Relaxed crystal structures

UCo4B4 (P42/nmc), relaxed in PBE:
{"group": "P4_2/nmc", "origin": 2, "cell": {"a": 4.999, "c": 6.975}, "sites": [["U", "2a", 0.75, 0.25, 0.75], ["Co", "8g", 0.25, 0.4966, 0.609], ["B", "8g", 0.25, 0.076, 0.9057]]}

UNb2B6 (P6/mmm), relaxed in PBE:
{"group": "P6/mmm", "cell": {"a": 3.107, "c": 10.632}, "sites": [["U", "1a", 0, 0, 0], ["Nb", "2e", 0, 0, 0.3455], ["B", "4h", "1/3", "2/3", 0.1861], ["B", "2d", "1/3", "2/3", 0.5]]}

UZr2B6 (P6/mmm), relaxed in PBE:
{"group": "P6/mmm", "cell": {"a": 3.147, "c": 11.113}, "sites": [["U", "1a", 0, 0, 0], ["Zr", "2e", 0, 0, 0.3391], ["B", "4h", "1/3", "2/3", 0.1793], ["B", "2d", "1/3", "2/3", 0.5]]}

UNb3 (P4/mmm), relaxed in PBE:
{"group": "P4/mmm", "cell": {"a": 4.804, "c": 3.302}, "sites": [["U", "1a", 0, 0, 0], ["Nb", "1c", 0.5, 0.5, 0], ["Nb", "2e", 0, 0.5, 0.5]]}

UNb3B6 (R3m), relaxed in PBE:
{"group": "R3m", "cell": {"a": 3.099, "c": 39.206}, "sites": [["U", "3a", 0, 0, 0], ["Nb", "3a", 0, 0, 0.9075], ["Nb", "3a", 0, 0, 0.094], ["Nb", "3a", 0, 0, 0.177], ["B", "3a", 0, 0, 0.3843], ["B", "3a", 0, 0, 0.7177], ["B", "3a", 0, 0, 0.2822], ["B", "3a", 0, 0, 0.6149], ["B", "3a", 0, 0, 0.4703], ["B", "3a", 0, 0, 0.8029]]}

UNb3B6 (Amm2), relaxed in PBE:
{"group": "Amm2", "cell": {"a": 3.087, "b": 3.295, "c": 23.555}, "sites": [["U", "2a", 0, 0, 0.4295], ["Nb", "2a", 0, 0, 0.2837], ["Nb", "2b", 0.5, 0, 0.5607], ["Nb", "2b", 0.5, 0, 0.6979], ["B", "2a", 0, 0, 0.0206], ["B", "2a", 0, 0, 0.1016], ["B", "2a", 0, 0, 0.8494], ["B", "2b", 0.5, 0, 0.9864], ["B", "2b", 0.5, 0, 0.8194], ["B", "2b", 0.5, 0, 0.1321]]}

UNb3B6 (Amm2), relaxed in PBE:
{"group": "Amm2", "cell": {"a": 3.099, "b": 3.321, "c": 21.296}, "sites": [["U", "2a", 0, 0, 0.4295], ["Nb", "2b", 0.5, 0, 0.2872], ["Nb", "2b", 0.5, 0, 0.576], ["Nb", "2a", 0, 0, 0.6989], ["B", "2a", 0, 0, 0.0318], ["B", "2a", 0, 0, 0.119], ["B", "2a", 0, 0, 0.8247], ["B", "2b", 0.5, 0, 0.9954], ["B", "2b", 0.5, 0, 0.8633], ["B", "2b", 0.5, 0, 0.1639]]}

UMoB4 (Cmmm), relaxed in PBE:
{"group": "Cmmm", "cell": {"a": 7.323, "b": 9.342, "c": 3.662}, "sites": [["U", "4i", 0, 0.3011, 0], ["Mo", "4g", 0.182, 0, 0], ["B", "4j", 0, 0.0931, 0.5], ["B", "4h", 0.38, 0, 0.5], ["B", "8q", 0.2241, 0.1594, 0.5]]}
